Relaxed structures: Pnma SrRuO3(010) on Pm-3m HoTl(110)

2 cells of SrRuO3(010) on 3 of HoTl(110), with [100] along [1-10]; the film is strained by +0.5% and −4.6% in the plane and +2.2% along its normal. The learned potential PET-MAD placed the film on the substrate, for up to three pairs of terminations. DFT then relaxed up to 6 Å on each side of the interface, with the rest of the substrate held and the rest of the film rigid, and the same atoms of each slab alone.

The strained slab of Pnma SrRuO3(010) alone (36 O, 12 Ru and 12 Sr atoms), relaxed in r2SCAN+rVV10:
60
Lattice="0 5.2765 0 -11.1932 0 0 0 0 24" pbc="T T F"
O -8.887 1.502 6.956
O -3.29 1.502 6.956
O -8.598 4.141 6.956
O -3.002 4.141 6.956
Ru -10.095 0.04 7.252
Ru -4.499 0.04 7.252
Ru -7.389 2.678 7.252
Ru -1.793 2.678 7.252
O -6.057 1.243 7.393
O -0.46 1.243 7.393
O -5.832 3.882 7.393
O -0.235 3.882 7.393
Sr -10.16 2.6 9.091
Sr -4.563 2.6 9.091
Sr -7.325 5.239 9.091
Sr -1.728 5.239 9.091
O -9.793 0.024 9.178
O -4.196 0.024 9.178
O -7.692 2.662 9.178
O -2.095 2.662 9.178
O -6.152 1.153 10.91
O -0.556 1.153 10.91
O -5.736 3.792 10.91
O -0.14 3.792 10.91
Ru -10.153 0.054 11.161
Ru -4.557 0.054 11.161
Ru -7.332 2.693 11.161
Ru -1.736 2.693 11.161
O -8.955 1.591 11.359
O -3.358 1.591 11.359
O -8.531 4.229 11.359
O -2.934 4.229 11.359
O -10.451 0.04 13.118
O -4.854 0.04 13.118
Sr -7.362 0.177 13.118
Sr -1.765 0.177 13.118
O -7.034 2.678 13.118
O -1.438 2.678 13.118
Sr -10.123 2.815 13.118
Sr -4.527 2.815 13.118
O -8.905 1.533 14.894
O -3.309 1.533 14.894
O -8.58 4.171 14.894
O -2.984 4.171 14.894
Ru -10.142 0.059 15.125
Ru -4.545 0.059 15.125
Ru -7.344 2.698 15.125
Ru -1.747 2.698 15.125
O -6.107 1.224 15.355
O -0.51 1.224 15.355
O -5.782 3.862 15.355
O -0.185 3.862 15.355
O -9.833 0.079 17.131
O -4.236 0.079 17.131
Sr -10.16 2.58 17.131
Sr -4.564 2.58 17.131
O -7.653 2.717 17.131
O -2.056 2.717 17.131
Sr -7.325 5.218 17.131
Sr -1.729 5.218 17.131
